Relaxed crystal structures

Tl2HgTe2 (Pbam), relaxed in r2SCAN+rVV10:
{"group": "Pbam", "cell": {"a": 6.686, "b": 11.255, "c": 4.546}, "sites": [["Tl", "4g", 0.1518, 0.3737, 0], ["Hg", "2b", 0, 0, 0.5], ["Te", "4h", 0.213, 0.6644, 0.5]]}

Tl16Hg7WTe16 (Cm), relaxed in r2SCAN+rVV10:
{"group": "Cm", "cell": {"a": 13.535, "b": 17.249, "c": 13.222, "beta": 120.36}, "sites": [["Tl", "4b", 0, 0.1059, 0], ["Tl", "4b", 0.052, 0.3896, 0.9758], ["Tl", "4b", 0.2151, 0.3368, 0.7306], ["Tl", "4b", 0.2625, 0.1235, 0.7473], ["Tl", "4b", 0.3564, 0.141, 0.5026], ["Tl", "4b", 0.362, 0.3668, 0.4878], ["Tl", "4b", 0.3832, 0.1078, 0.2199], ["Tl", "4b", 0.3933, 0.382, 0.2248], ["Hg", "2a", 0.0456, 0, 0.8227], ["Hg", "2a", 0.1208, 0, 0.4173], ["Hg", "2a", 0.6229, 0, 0.3798], ["Hg", "4b", 0.1245, 0.2541, 0.3174], ["Hg", "4b", 0.1675, 0.2251, 0.9063], ["W", "2a", 0.6545, 0, 0.7407], ["Te", "2a", 0.056, 0, 0.5768], ["Te", "2a", 0.1675, 0, 0.2459], ["Te", "2a", 0.2729, 0, 0.9649], ["Te", "2a", 0.4355, 0, 0.7107], ["Te", "2a", 0.513, 0, 0.5026], ["Te", "2a", 0.6825, 0, 0.2168], ["Te", "2a", 0.7747, 0, 0.9802], ["Te", "2a", 0.8171, 0, 0.6678], ["Te", "4b", 0.071, 0.248, 0.4854], ["Te", "4b", 0.2075, 0.2458, 0.1717], ["Te", "4b", 0.3961, 0.2386, 0.042], ["Te", "4b", 0.4489, 0.2709, 0.7341]]}

Tl2HgTe2 (Pnma), no spin, relaxed in r2SCAN+rVV10:
{"group": "Pnma", "cell": {"a": 7.385, "b": 8.155, "c": 11.232}, "sites": [["Tl", "8d", 0.15, 0.0229, 0.1298], ["Hg", "4c", 0.4254, 0.25, 0.955], ["Te", "4c", 0.1479, 0.25, 0.8012], ["Te", "4c", 0.1936, 0.25, 0.3893]]}

Tl16Hg7OsTe16 (P1), relaxed in r2SCAN+rVV10:
{"group": "P1", "cell": {"a": 10.809, "b": 13.207, "c": 13.502, "alpha": 66, "beta": 68.45, "gamma": 111.23}, "sites": [["Tl", "1a", 0, 0.2628, 0.1109], ["Tl", "1a", -0.0081, 0.7551, 0.9114], ["Tl", "1a", -0.0297, 0.312, 0.7903], ["Tl", "1a", 0.0058, 0.5884, 0.2687], ["Tl", "1a", -0.101, 0.752, 0.6608], ["Tl", "1a", 0.0125, 0.1747, 0.4289], ["Tl", "1a", -0.1041, 0.8877, 0.2267], ["Tl", "1a", -0.0342, 0.0338, 0.8191], ["Tl", "1a", 0.4908, 0.5262, 0.8361], ["Tl", "1a", 0.4063, 0.9483, 0.6326], ["Tl", "1a", 0.5137, 0.6274, 0.5273], ["Tl", "1a", 0.434, 0.8449, 0.0163], ["Tl", "1a", 0.5836, 0.0641, 0.2884], ["Tl", "1a", 0.434, 0.4431, 0.2009], ["Tl", "1a", 0.598, 0.2403, 0.884], ["Tl", "1a", 0.3913, 0.3391, 0.5355], ["Os", "1a", 0.2455, 0.1032, 1.024], ["Hg", "1a", 0.0803, 0.5644, 0.8532], ["Hg", "1a", 0.0366, 0.5832, 0.5322], ["Hg", "1a", 0.244, 0.0267, 0.3496], ["Hg", "1a", 0.5938, 0.2363, 0.6299], ["Hg", "1a", 0.6053, 0.855, 0.7389], ["Hg", "1a", 0.4741, 0.7178, 0.258], ["Hg", "1a", 0.7176, 0.4069, 0.2117], ["Te", "1a", 0.2455, 0.6069, -0.0365], ["Te", "1a", 0.2557, 0.7152, 0.5714], ["Te", "1a", 0.2784, 1.0048, 0.8883], ["Te", "1a", 0.2267, 0.2833, 0.8554], ["Te", "1a", 0.2227, 0.0736, 0.5327], ["Te", "1a", 0.2698, 0.2352, 0.1259], ["Te", "1a", 0.1846, 0.4623, 0.4342], ["Te", "1a", 0.2348, 0.9174, 0.2138], ["Te", "1a", 0.6823, 0.7409, 0.9213], ["Te", "1a", 0.7448, 0.8889, 0.4981], ["Te", "1a", 0.7542, 0.1096, 0.7163], ["Te", "1a", 0.74, 0.502, 0.5761], ["Te", "1a", 0.7612, 0.2614, 0.3918], ["Te", "1a", 0.7327, 0.3868, 1.0107], ["Te", "1a", 0.738, 0.6246, 0.2189], ["Te", "1a", 0.7226, -0.0108, 0.0947]]}

Tl16Hg7TaTe16 (P1), relaxed in r2SCAN+rVV10:
{"group": "P1", "cell": {"a": 10.793, "b": 13.613, "c": 13.041, "alpha": 71.5, "beta": 67.23, "gamma": 113.97}, "sites": [["Tl", "1a", 0, 0.2628, 0.1109], ["Tl", "1a", -0.0665, 0.7285, 0.8828], ["Tl", "1a", -0.0384, 0.3954, 0.7075], ["Tl", "1a", -0.0879, 0.4829, 0.4103], ["Tl", "1a", -0.046, 0.7009, 0.6234], ["Tl", "1a", -0.0204, 0.2266, 0.4281], ["Tl", "1a", 0.0357, 0.8659, 0.2711], ["Tl", "1a", -0.0522, 0.0608, 0.7978], ["Tl", "1a", 0.4105, 0.5173, 0.8371], ["Tl", "1a", 0.4719, 0.8816, 0.6919], ["Tl", "1a", 0.4386, 0.6695, 0.501], ["Tl", "1a", 0.4734, 0.8585, 0.0161], ["Tl", "1a", 0.4703, 0.008, 0.3342], ["Tl", "1a", 0.5232, 0.4837, 0.0965], ["Tl", "1a", 0.4425, 0.1043, 1.0271], ["Tl", "1a", 0.6974, 0.5669, 0.2962], ["Ta", "1a", 0.3435, 0.0695, 0.7905], ["Hg", "1a", 0.0974, 0.5976, 1.0219], ["Hg", "1a", 0.3357, 0.5908, 0.3082], ["Hg", "1a", 0.3848, 0.2436, 0.39], ["Hg", "1a", 0.5086, 0.3375, 0.6186], ["Hg", "1a", 0.9261, 0.9473, 0.5254], ["Hg", "1a", 0.8423, 0.9525, 0.1629], ["Hg", "1a", 0.7682, 0.3573, 0.0179], ["Te", "1a", 0.228, 0.5131, 0.1519], ["Te", "1a", 0.1527, 0.5955, 0.792], ["Te", "1a", 0.1373, 0.8222, 1.016], ["Te", "1a", 0.1871, 0.1464, 0.9232], ["Te", "1a", 0.254, 0.0164, 0.6389], ["Te", "1a", 0.2265, 0.1402, 0.2797], ["Te", "1a", 0.2583, 0.3617, 0.499], ["Te", "1a", 0.2153, 0.7318, 0.3592], ["Te", "1a", 0.6772, 0.7893, 0.7898], ["Te", "1a", 0.7273, 0.9655, 0.3883], ["Te", "1a", 0.6516, 0.1533, 0.7198], ["Te", "1a", 0.6875, 0.6079, 0.5407], ["Te", "1a", 0.7338, 0.3413, 0.2468], ["Te", "1a", 0.6421, 0.4106, 0.8758], ["Te", "1a", 0.6957, 0.7793, 0.1024], ["Te", "1a", 0.7716, 0.1447, 0.0116]]}

Tl16Hg7WTe16 (P1), relaxed in r2SCAN:
{"group": "P1", "cell": {"a": 11.047, "b": 13.765, "c": 13.374, "alpha": 72.2, "beta": 66.57, "gamma": 114.67}, "sites": [["Tl", "1a", 0, 0.2628, 0.1109], ["Tl", "1a", -0.0437, 0.7219, 0.8865], ["Tl", "1a", -0.0359, 0.3865, 0.7076], ["Tl", "1a", -0.087, 0.4678, 0.4095], ["Tl", "1a", -0.0432, 0.6949, 0.6227], ["Tl", "1a", -0.011, 0.2165, 0.4347], ["Tl", "1a", 0.0543, 0.8603, 0.2689], ["Tl", "1a", -0.0313, 0.0633, 0.8074], ["Tl", "1a", 0.4246, 0.5105, 0.8418], ["Tl", "1a", 0.5051, 0.8917, 0.6778], ["Tl", "1a", 0.4429, 0.6615, 0.5108], ["Tl", "1a", 0.4855, 0.8569, 0.023], ["Tl", "1a", 0.485, 0.0003, 0.3309], ["Tl", "1a", 0.5283, 0.4749, 0.1006], ["Tl", "1a", 0.4577, 0.1057, 1.0217], ["Tl", "1a", 0.7069, 0.5637, 0.2999], ["W", "1a", 0.3562, 0.0767, 0.7904], ["Hg", "1a", 0.1577, 0.6183, 1.0057], ["Hg", "1a", 0.3469, 0.5856, 0.3127], ["Hg", "1a", 0.4002, 0.2321, 0.3966], ["Hg", "1a", 0.5242, 0.3397, 0.6306], ["Hg", "1a", 0.9405, 0.9407, 0.5417], ["Hg", "1a", 0.8457, 0.9373, 0.1674], ["Hg", "1a", 0.792, 0.3621, 0.0087], ["Te", "1a", 0.2308, 0.5029, 0.1616], ["Te", "1a", 0.1689, 0.5907, 0.8028], ["Te", "1a", 0.1551, 0.8247, 1.0074], ["Te", "1a", 0.1929, 0.1376, 0.933], ["Te", "1a", 0.2743, 0.0187, 0.6468], ["Te", "1a", 0.2325, 0.124, 0.2966], ["Te", "1a", 0.268, 0.3541, 0.4929], ["Te", "1a", 0.2123, 0.7124, 0.3702], ["Te", "1a", 0.6808, 0.7846, 0.7968], ["Te", "1a", 0.7448, 0.9634, 0.3771], ["Te", "1a", 0.6559, 0.1495, 0.7202], ["Te", "1a", 0.694, 0.6078, 0.5444], ["Te", "1a", 0.7492, 0.3519, 0.2327], ["Te", "1a", 0.6594, 0.4086, 0.8767], ["Te", "1a", 0.7041, 0.7704, 0.1037], ["Te", "1a", 0.7758, 0.1403, 0.0138]]}

Tl16Hg7TcTe16 (P1), relaxed in r2SCAN:
{"group": "P1", "cell": {"a": 11.096, "b": 13.856, "c": 13.711, "alpha": 68.87, "beta": 67.17, "gamma": 113.48}, "sites": [["Tl", "1a", 0, 0.2628, 0.1109], ["Tl", "1a", 0.0514, 0.7942, 0.8858], ["Tl", "1a", 0.0198, 0.4087, 0.7041], ["Tl", "1a", 0.0093, 0.5897, 0.2796], ["Tl", "1a", -0.0229, 0.7313, 0.6367], ["Tl", "1a", 0.0291, 0.2644, 0.3768], ["Tl", "1a", 0.0048, 0.9459, 0.1894], ["Tl", "1a", 0.0311, 0.1103, 0.8156], ["Tl", "1a", 0.5346, 0.6048, 0.8171], ["Tl", "1a", 0.5004, 0.9384, 0.6841], ["Tl", "1a", 0.5615, 0.6757, 0.5], ["Tl", "1a", 0.491, 0.855, 0.0034], ["Tl", "1a", 0.5169, 0.0287, 0.3484], ["Tl", "1a", 0.5166, 0.4958, 0.1416], ["Tl", "1a", 0.5712, 0.1436, 1.0066], ["Tl", "1a", 0.4754, 0.3542, 0.529], ["Tc", "1a", 0.4255, 0.2979, 0.8128], ["Hg", "1a", 0.1415, 0.5928, 0.8572], ["Hg", "1a", 0.2526, 0.7166, 0.3543], ["Hg", "1a", 0.2976, 0.1731, 0.2754], ["Hg", "1a", 0.6536, 0.2487, 0.7072], ["Hg", "1a", 0.9052, 0.9447, 0.6304], ["Hg", "1a", 0.6422, 0.753, 0.2061], ["Hg", "1a", 0.7478, 0.3627, 0.2141], ["Te", "1a", 0.239, 0.5985, 0.0108], ["Te", "1a", 0.2763, 0.7195, 0.592], ["Te", "1a", 0.2698, 1.0463, 0.8851], ["Te", "1a", 0.2579, 0.3974, 0.7963], ["Te", "1a", 0.2574, 0.1095, 0.5015], ["Te", "1a", 0.3088, 0.2582, 0.0579], ["Te", "1a", 0.2818, 0.5271, 0.3855], ["Te", "1a", 0.2223, 0.907, 0.3057], ["Te", "1a", 0.7586, 0.8053, 0.9018], ["Te", "1a", 0.7817, 0.9322, 0.4932], ["Te", "1a", 0.7907, 0.1254, 0.6998], ["Te", "1a", 0.7598, 0.5104, 0.6039], ["Te", "1a", 0.7225, 0.2743, 0.4346], ["Te", "1a", 0.7765, 0.4203, 0.994], ["Te", "1a", 0.772, 0.6174, 0.2068], ["Te", "1a", 0.7449, 0.003, 0.1127]]}

Tl16Hg7MoTe16 (Cm), relaxed in r2SCAN+rVV10:
{"group": "Cm", "cell": {"a": 13.621, "b": 17.196, "c": 13.237, "beta": 120.45}, "sites": [["Tl", "4b", 0, 0.1058, 0], ["Tl", "4b", 0.0527, 0.3901, 0.9749], ["Tl", "4b", 0.2235, 0.3348, 0.73], ["Tl", "4b", 0.2617, 0.1224, 0.7467], ["Tl", "4b", 0.357, 0.1407, 0.5026], ["Tl", "4b", 0.3642, 0.3662, 0.4864], ["Tl", "4b", 0.3833, 0.1077, 0.2203], ["Tl", "4b", 0.3934, 0.3825, 0.224], ["Hg", "2a", 0.0429, 0, 0.8206], ["Hg", "2a", 0.1205, 0, 0.416], ["Hg", "2a", 0.623, 0, 0.3804], ["Hg", "4b", 0.126, 0.2539, 0.3161], ["Hg", "4b", 0.1709, 0.2251, 0.9079], ["Mo", "2a", 0.6518, 0, 0.7408], ["Te", "2a", 0.0566, 0, 0.5755], ["Te", "2a", 0.1672, 0, 0.2451], ["Te", "2a", 0.2689, 0, 0.9617], ["Te", "2a", 0.4304, 0, 0.7074], ["Te", "2a", 0.5122, 0, 0.5013], ["Te", "2a", 0.6832, 0, 0.2188], ["Te", "2a", 0.7761, 0, 0.9828], ["Te", "2a", 0.8162, 0, 0.6661], ["Te", "4b", 0.0717, 0.249, 0.4828], ["Te", "4b", 0.2082, 0.246, 0.1704], ["Te", "4b", 0.3984, 0.238, 0.043], ["Te", "4b", 0.4546, 0.2695, 0.7337]]}

Tl16Hg7NbTe16 (P1), relaxed in r2SCAN+rVV10:
{"group": "P1", "cell": {"a": 10.796, "b": 13.65, "c": 13.008, "alpha": 71.41, "beta": 67.28, "gamma": 113.98}, "sites": [["Tl", "1a", 0, 0.2628, 0.1109], ["Tl", "1a", -0.0662, 0.7278, 0.8847], ["Tl", "1a", -0.0395, 0.3933, 0.7087], ["Tl", "1a", -0.0868, 0.4847, 0.4107], ["Tl", "1a", -0.0458, 0.7001, 0.6252], ["Tl", "1a", -0.0201, 0.2252, 0.4293], ["Tl", "1a", 0.038, 0.8669, 0.2705], ["Tl", "1a", -0.0493, 0.0616, 0.798], ["Tl", "1a", 0.4107, 0.5166, 0.8382], ["Tl", "1a", 0.4706, 0.8802, 0.6937], ["Tl", "1a", 0.4388, 0.6692, 0.5026], ["Tl", "1a", 0.4756, 0.8602, 0.0151], ["Tl", "1a", 0.4688, 0.0067, 0.338], ["Tl", "1a", 0.5234, 0.4826, 0.0976], ["Tl", "1a", 0.4433, 0.1046, 1.0258], ["Tl", "1a", 0.6986, 0.5668, 0.2964], ["Nb", "1a", 0.3452, 0.0702, 0.793], ["Hg", "1a", 0.0974, 0.5964, 1.0242], ["Hg", "1a", 0.3362, 0.5915, 0.3086], ["Hg", "1a", 0.3838, 0.2417, 0.3936], ["Hg", "1a", 0.5079, 0.3383, 0.6214], ["Hg", "1a", 0.9293, 0.9476, 0.5272], ["Hg", "1a", 0.8389, 0.9514, 0.164], ["Hg", "1a", 0.7659, 0.3559, 0.0205], ["Te", "1a", 0.2279, 0.512, 0.1534], ["Te", "1a", 0.151, 0.5934, 0.7955], ["Te", "1a", 0.1353, 0.8178, 1.0206], ["Te", "1a", 0.1835, 0.1462, 0.9263], ["Te", "1a", 0.2507, 0.015, 0.6424], ["Te", "1a", 0.2291, 0.1399, 0.2804], ["Te", "1a", 0.2593, 0.3623, 0.499], ["Te", "1a", 0.2169, 0.732, 0.3608], ["Te", "1a", 0.6759, 0.7881, 0.7913], ["Te", "1a", 0.7292, 0.9651, 0.3885], ["Te", "1a", 0.6567, 0.1559, 0.717], ["Te", "1a", 0.6896, 0.609, 0.5405], ["Te", "1a", 0.7337, 0.3406, 0.2489], ["Te", "1a", 0.642, 0.4097, 0.8764], ["Te", "1a", 0.6963, 0.7791, 0.1029], ["Te", "1a", 0.7688, 0.1438, 0.0139]]}

Tl16Hg7RuTe16 (P1), relaxed in r2SCAN+rVV10:
{"group": "P1", "cell": {"a": 10.888, "b": 13.134, "c": 13.543, "alpha": 67.82, "beta": 66.77, "gamma": 110.8}, "sites": [["Tl", "1a", 0, 0.2628, 0.1109], ["Tl", "1a", 0.0118, 0.7381, 0.9003], ["Tl", "1a", -0.0009, 0.3699, 0.7504], ["Tl", "1a", 0.0241, 0.6348, 0.2322], ["Tl", "1a", -0.0029, 0.7386, 0.6518], ["Tl", "1a", 0.0456, 0.2585, 0.3756], ["Tl", "1a", -0.0258, 0.9256, 0.1774], ["Tl", "1a", 0.0185, 0.0899, 0.7886], ["Tl", "1a", 0.534, 0.5576, 0.8387], ["Tl", "1a", 0.5056, 0.9801, 0.6467], ["Tl", "1a", 0.5937, 0.6499, 0.4828], ["Tl", "1a", 0.472, 0.8614, 0.0011], ["Tl", "1a", 0.5119, 0.0327, 0.3429], ["Tl", "1a", 0.4783, 0.4332, 0.1752], ["Tl", "1a", 0.5715, 0.1583, 0.9969], ["Tl", "1a", 0.4519, 0.3346, 0.5162], ["Ru", "1a", 0.2911, 0.1788, 0.9236], ["Hg", "1a", 0.2503, 0.6327, 0.8072], ["Hg", "1a", 0.0824, 0.5955, 0.4544], ["Hg", "1a", 0.1136, 0.0059, 0.3717], ["Hg", "1a", 0.595, 0.2438, 0.7329], ["Hg", "1a", 0.778, 0.8936, 0.6877], ["Hg", "1a", 0.5545, 0.7535, 0.2259], ["Hg", "1a", 0.7663, 0.374, 0.1984], ["Te", "1a", 0.2415, 0.5871, 0.0192], ["Te", "1a", 0.2907, 0.7002, 0.5798], ["Te", "1a", 0.2572, 1.0052, 0.8739], ["Te", "1a", 0.2736, 0.3707, 0.8015], ["Te", "1a", 0.2378, 0.1053, 0.4886], ["Te", "1a", 0.2998, 0.2401, 0.082], ["Te", "1a", 0.264, 0.4999, 0.3998], ["Te", "1a", 0.2606, 0.8897, 0.2865], ["Te", "1a", 0.7325, 0.7799, 0.9224], ["Te", "1a", 0.7845, 0.9263, 0.4744], ["Te", "1a", 0.7745, 0.1325, 0.6952], ["Te", "1a", 0.7705, 0.5226, 0.6058], ["Te", "1a", 0.7538, 0.3, 0.4166], ["Te", "1a", 0.7818, 0.4212, 0.9817], ["Te", "1a", 0.7529, 0.6273, 0.2], ["Te", "1a", 0.769, 0.0235, 0.087]]}

Tl16Hg7PtTe16 (P1), relaxed in r2SCAN+rVV10:
{"group": "P1", "cell": {"a": 10.798, "b": 13.441, "c": 13.351, "alpha": 67.31, "beta": 67.75, "gamma": 112.2}, "sites": [["Tl", "1a", 0, 0.2628, 0.1109], ["Tl", "1a", 0.0723, 0.8006, 0.8768], ["Tl", "1a", 0.0167, 0.3766, 0.7345], ["Tl", "1a", 0.0796, 0.6399, 0.2306], ["Tl", "1a", 0.0014, 0.7592, 0.6544], ["Tl", "1a", 0.0786, 0.2604, 0.3781], ["Tl", "1a", 0.0158, 0.9406, 0.1579], ["Tl", "1a", 0.0445, 0.1174, 0.7605], ["Tl", "1a", 0.5787, 0.5927, 0.7963], ["Tl", "1a", 0.49, 1.0074, 0.5809], ["Tl", "1a", 0.6341, 0.6797, 0.4712], ["Tl", "1a", 0.52, 0.8901, 0.0081], ["Tl", "1a", 0.5589, 0.0305, 0.2922], ["Tl", "1a", 0.5266, 0.5171, 0.1275], ["Tl", "1a", 0.5962, 0.2321, 0.8984], ["Tl", "1a", 0.4503, 0.3839, 0.4992], ["Pt", "1a", 0.3077, 0.2078, 0.921], ["Hg", "1a", 0.1259, 0.5768, 0.874], ["Hg", "1a", 0.1533, 0.6642, 0.4569], ["Hg", "1a", 0.1433, 0.0265, 0.3538], ["Hg", "1a", 0.6924, 0.3054, 0.5759], ["Hg", "1a", 0.6657, 0.9029, 0.7088], ["Hg", "1a", 0.6136, 0.7507, 0.2093], ["Hg", "1a", 0.6218, 0.309, 0.248], ["Te", "1a", 0.326, 0.6597, -0.0537], ["Te", "1a", 0.3186, 0.7133, 0.5807], ["Te", "1a", 0.3299, 1.0985, 0.7996], ["Te", "1a", 0.2986, 0.4006, 0.7853], ["Te", "1a", 0.2806, 0.123, 0.4734], ["Te", "1a", 0.3206, 0.2839, 0.0726], ["Te", "1a", 0.2756, 0.5299, 0.3786], ["Te", "1a", 0.2959, 0.9324, 0.238], ["Te", "1a", 0.7925, 0.8232, 0.8602], ["Te", "1a", 0.8137, 0.9473, 0.4551], ["Te", "1a", 0.7947, 0.1485, 0.6856], ["Te", "1a", 0.8034, 0.5275, 0.5822], ["Te", "1a", 0.829, 0.3317, 0.3316], ["Te", "1a", 0.793, 0.4365, 0.9691], ["Te", "1a", 0.8082, 0.652, 0.1832], ["Te", "1a", 0.7975, 0.0281, 0.0662]]}

Tl2HgTe2 (Pbam), relaxed in r2SCANh:
{"group": "Pbam", "cell": {"a": 7.649, "b": 10.257, "c": 4.738}, "sites": [["Tl", "4g", 0.12, 0.3645, 0], ["Hg", "2b", 0, 0, 0.5], ["Te", "4h", 0.2257, 0.6559, 0.5]]}
